Relaxed structures from a DFT study of these cases:
- a 2-atom Rh cluster on hydroxylated α-Al2O3(0001), with 15.3 bridging OH per nm²
- a single Rh adatom on hydroxylated α-Al2O3(0001), with 15.3 bridging OH per nm²
- a 3-atom Rh cluster on hydroxylated α-Al2O3(0001), with 15.3 bridging OH per nm²
- a 4-atom Rh cluster on hydroxylated α-Al2O3(0001), with 15.3 bridging OH per nm²
- a 5-atom Rh cluster on hydroxylated α-Al2O3(0001), with 15.3 bridging OH per nm²
- a 6-atom Rh cluster on hydroxylated α-Al2O3(0001), with 15.3 bridging OH per nm²

They can include metastable forms and reference structures, such as a clean host or a free molecule. Learned potentials proposed many of the starting structures, and made any amorphous part.

A slab (Al49H21O84Rh6, net moment 6 μB), relaxed in PBEsol with the first 35 atoms held:
160
Lattice="12.5758 0 0 -6.2879 10.891 0 0 0 26" pbc="T T F"
Al 0.001 0 2
Al 8.085 1.556 2
Al 3.594 3.112 2
Al -0.897 4.668 2
Al 7.187 6.224 2
Al 2.696 7.78 2
Al -1.796 9.336 2
O 11.002 0.59 2.137
O 1.299 1.069 2.137
O 3.871 1.453 2.137
O 6.511 2.146 2.137
O 9.383 2.625 2.137
O -0.621 3.009 2.137
O 2.019 3.702 2.137
O 4.892 4.181 2.137
O 7.464 4.565 2.137
O -2.472 5.258 2.137
O 0.401 5.737 2.137
O 2.972 6.121 2.137
O 5.612 6.814 2.137
O -4.091 7.293 2.137
O -1.519 7.677 2.137
O 1.121 8.369 2.137
O 3.994 8.848 2.137
O 6.565 9.233 2.137
O -3.37 9.925 2.137
O -0.498 10.404 2.137
O 2.074 10.788 2.137
Al 5.39 1.038 3.002
Al 0.899 2.594 3.002
Al 8.984 4.149 3.002
Al 4.492 5.705 3.002
Al 0.001 7.261 3.002
Al -4.49 8.817 3.002
Al 3.594 10.373 3.002
Al 2.695 0.519 3.296
Al 10.781 2.075 3.294
Al 6.29 3.629 3.291
Al 1.797 5.187 3.292
Al -2.693 6.743 3.292
Al 5.391 8.3 3.292
Al 0.898 9.854 3.291
O 4.272 0.068 4.292
O 6.786 0.556 4.287
O 9.601 0.932 4.288
O -0.215 1.624 4.294
O 2.297 2.115 4.296
O 5.109 2.486 4.287
O 7.869 3.178 4.288
O 10.383 3.668 4.288
O 0.622 4.044 4.295
O 3.375 4.733 4.286
O 5.888 5.224 4.284
O 8.706 5.602 4.288
O -1.116 6.29 4.292
O 1.393 6.781 4.283
O 4.209 7.154 4.285
O 6.974 7.848 4.287
O -3.095 8.336 4.292
O -0.285 8.712 4.288
O 2.474 9.404 4.282
O 4.994 9.892 4.29
O -4.774 10.268 4.295
Al 0.001 0.001 5.173
Al 8.085 1.554 5.166
Al 3.601 3.114 5.161
Al -0.896 4.665 5.168
Al 7.189 6.221 5.152
Al 2.691 7.779 5.153
Al -1.797 9.335 5.169
Al 5.388 1.035 5.625
Al 0.902 2.592 5.633
Al 8.986 4.144 5.626
Al 4.493 5.708 5.619
Al -0.011 7.265 5.622
Al -4.492 8.815 5.629
Al 3.588 10.379 5.619
O 8.359 0.121 6.478
O 11.193 0.472 6.489
O 1.116 0.957 6.496
O 3.866 1.673 6.485
O 6.694 2.03 6.485
O 9.205 2.515 6.483
O -0.613 3.233 6.491
O 2.208 3.598 6.514
O 4.699 4.067 6.474
O 7.46 4.781 6.465
O -2.284 5.142 6.489
O 0.209 5.635 6.485
O 2.954 6.328 6.461
O 5.818 6.728 6.458
O 8.297 7.189 6.506
O -1.527 7.899 6.486
O 1.298 8.258 6.48
O 3.791 8.742 6.456
O 6.567 9.44 6.503
O -3.188 9.812 6.493
O -0.688 10.296 6.485
Al 2.696 0.511 7.426
Al 10.789 2.068 7.417
Al 6.295 3.612 7.426
Al 1.777 5.2 7.402
Al -2.684 6.735 7.426
Al 5.358 8.3 7.383
Al 0.895 9.855 7.41
Al 3.587 3.108 7.741
Al 7.184 6.209 7.72
Al 2.659 7.806 7.734
Al 12.557 0.006 7.771
Al 8.07 1.575 7.751
Al -0.916 4.683 7.758
Al -1.824 9.352 7.758
H 4.029 5.336 8.43
O 6 5.114 8.519
O 4.219 7.309 8.492
O 6.929 0.439 8.635
O 9.613 1.081 8.601
O 5.115 2.644 8.62
O 0.649 4.22 8.615
O 8.718 5.729 8.582
O 1.557 6.663 8.644
O -0.277 8.86 8.598
O 5.121 9.754 8.61
O -4.76 10.412 8.611
H 4.839 0.616 8.688
O -0.413 1.538 8.67
O 2.446 2.011 8.658
H 0.363 2.148 8.691
O 7.665 3.094 8.652
O -2.028 3.542 8.658
H 8.397 3.753 8.687
O 3.286 4.707 8.674
O -1.309 6.217 8.661
H -0.549 6.847 8.674
O -2.962 8.215 8.651
O 2.272 9.329 8.653
H 3.041 9.949 8.659
O -2.215 10.884 8.664
O 6.792 7.714 8.766
H 7.566 8.341 8.779
H 7.346 0.138 9.459
H 9.765 1.389 9.505
H 2.873 1.702 9.476
H 5.269 3.007 9.513
H -1.583 3.224 9.461
H 0.772 4.554 9.517
H 5.966 5.077 9.518
H 8.84 5.934 9.521
H 1.983 6.446 9.503
H 4.371 7.282 9.486
H -2.554 7.906 9.477
H -0.105 9.137 9.508
H 5.332 9.454 9.513
H -4.603 10.677 9.528
Rh 3.776 5.109 10.763
Rh 6.139 7.107 10.764
Rh 3.88 7.398 11.775
Rh 5.997 4.9 11.906
Rh 3.936 5.367 13.177
Rh 5.89 7.03 13.189

A slab (Al49H21O84Rh6, net moment 6 μB), relaxed in rev-vdW-DF2 with the first 35 atoms held:
160
Lattice="12.5758 0 0 -6.2879 10.891 0 0 0 26" pbc="T T F"
Al 0.001 0 2
Al 8.085 1.556 2
Al 3.594 3.112 2
Al -0.897 4.668 2
Al 7.187 6.224 2
Al 2.696 7.78 2
Al -1.796 9.336 2
O 11.002 0.59 2.137
O 1.299 1.069 2.137
O 3.871 1.453 2.137
O 6.511 2.146 2.137
O 9.383 2.625 2.137
O -0.621 3.009 2.137
O 2.019 3.702 2.137
O 4.892 4.181 2.137
O 7.464 4.565 2.137
O -2.472 5.258 2.137
O 0.401 5.737 2.137
O 2.972 6.121 2.137
O 5.612 6.814 2.137
O -4.091 7.293 2.137
O -1.519 7.677 2.137
O 1.121 8.369 2.137
O 3.994 8.848 2.137
O 6.565 9.233 2.137
O -3.37 9.925 2.137
O -0.498 10.404 2.137
O 2.074 10.788 2.137
Al 5.39 1.038 3.002
Al 0.899 2.594 3.002
Al 8.984 4.149 3.002
Al 4.492 5.705 3.002
Al 0.001 7.261 3.002
Al -4.49 8.817 3.002
Al 3.594 10.373 3.002
Al 2.695 0.519 3.304
Al 10.78 2.074 3.302
Al 6.29 3.629 3.299
Al 1.797 5.187 3.3
Al -2.693 6.743 3.3
Al 5.391 8.3 3.3
Al 0.898 9.854 3.3
O 4.272 0.066 4.302
O 6.788 0.556 4.298
O 9.6 0.934 4.299
O -0.216 1.623 4.304
O 2.298 2.115 4.305
O 5.109 2.488 4.297
O 7.869 3.176 4.298
O 10.384 3.668 4.299
O 0.62 4.045 4.304
O 3.374 4.732 4.295
O 5.89 5.224 4.293
O 8.705 5.604 4.296
O -1.117 6.289 4.302
O 1.396 6.781 4.294
O 4.208 7.156 4.294
O 6.973 7.848 4.296
O -3.093 8.336 4.302
O -0.285 8.713 4.299
O 2.474 9.403 4.293
O 4.996 9.892 4.299
O -4.774 10.269 4.305
Al 0.001 0.001 5.187
Al 8.084 1.554 5.181
Al 3.6 3.114 5.175
Al -0.896 4.665 5.183
Al 7.189 6.222 5.164
Al 2.691 7.779 5.17
Al -1.797 9.334 5.184
Al 5.387 1.034 5.642
Al 0.9 2.592 5.649
Al 8.986 4.145 5.641
Al 4.493 5.709 5.633
Al -0.009 7.264 5.639
Al -4.491 8.816 5.644
Al 3.588 10.379 5.637
O 8.358 0.12 6.502
O 11.191 0.474 6.51
O 1.117 0.959 6.517
O 3.865 1.671 6.506
O 6.693 2.031 6.505
O 9.205 2.516 6.506
O -0.615 3.231 6.513
O 2.205 3.598 6.532
O 4.7 4.068 6.492
O 7.461 4.781 6.483
O -2.285 5.143 6.511
O 0.213 5.634 6.506
O 2.958 6.328 6.486
O 5.814 6.726 6.48
O 8.3 7.19 6.522
O -1.525 7.897 6.509
O 1.298 8.259 6.501
O 3.795 8.743 6.48
O 6.566 9.439 6.522
O -3.189 9.813 6.514
O -0.685 10.296 6.506
Al 10.787 2.068 7.446
Al 6.294 3.616 7.444
Al 1.781 5.199 7.429
Al 5.362 8.298 7.413
Al 0.897 9.856 7.439
Al 2.697 0.511 7.452
Al -2.684 6.735 7.452
Al 7.184 6.213 7.742
Al 12.557 0.009 7.795
Al 8.068 1.577 7.781
Al 3.586 3.109 7.766
Al -0.914 4.683 7.785
Al 2.662 7.807 7.764
Al -1.822 9.352 7.785
O 5.994 5.121 8.54
H 4.026 5.324 8.483
O 4.22 7.309 8.534
O 9.61 1.083 8.633
O 5.116 2.646 8.642
O 0.648 4.216 8.645
O 8.714 5.734 8.614
O -0.276 8.86 8.629
O 5.119 9.761 8.642
O -4.763 10.412 8.642
O 6.924 0.446 8.664
H 4.836 0.612 8.731
O -0.416 1.536 8.702
O 2.441 2.016 8.686
H 0.352 2.15 8.739
O 7.662 3.097 8.688
O -2.041 3.552 8.68
H 8.399 3.746 8.731
O 3.278 4.701 8.702
O -1.31 6.212 8.693
O 1.553 6.666 8.669
H -0.553 6.841 8.722
O -2.966 8.22 8.676
O 2.274 9.327 8.685
H 3.039 9.947 8.707
O -2.215 10.881 8.694
O 6.791 7.722 8.779
H 7.557 8.354 8.791
H 7.301 0.171 9.515
H 9.767 1.356 9.547
H 2.834 1.729 9.527
H 5.271 2.974 9.546
H -1.647 3.266 9.519
H 6.006 5.051 9.531
H 1.947 6.457 9.54
H 4.365 7.321 9.518
H -2.599 7.941 9.53
H -0.105 9.112 9.547
H 0.764 4.525 9.556
H 8.841 5.928 9.554
H 5.331 9.488 9.551
H -4.606 10.658 9.564
Rh 3.767 5.05 10.845
Rh 6.188 7.128 10.838
Rh 6.095 4.832 11.859
Rh 3.94 7.334 11.917
Rh 4.084 5.244 13.267
Rh 6.03 6.92 13.282
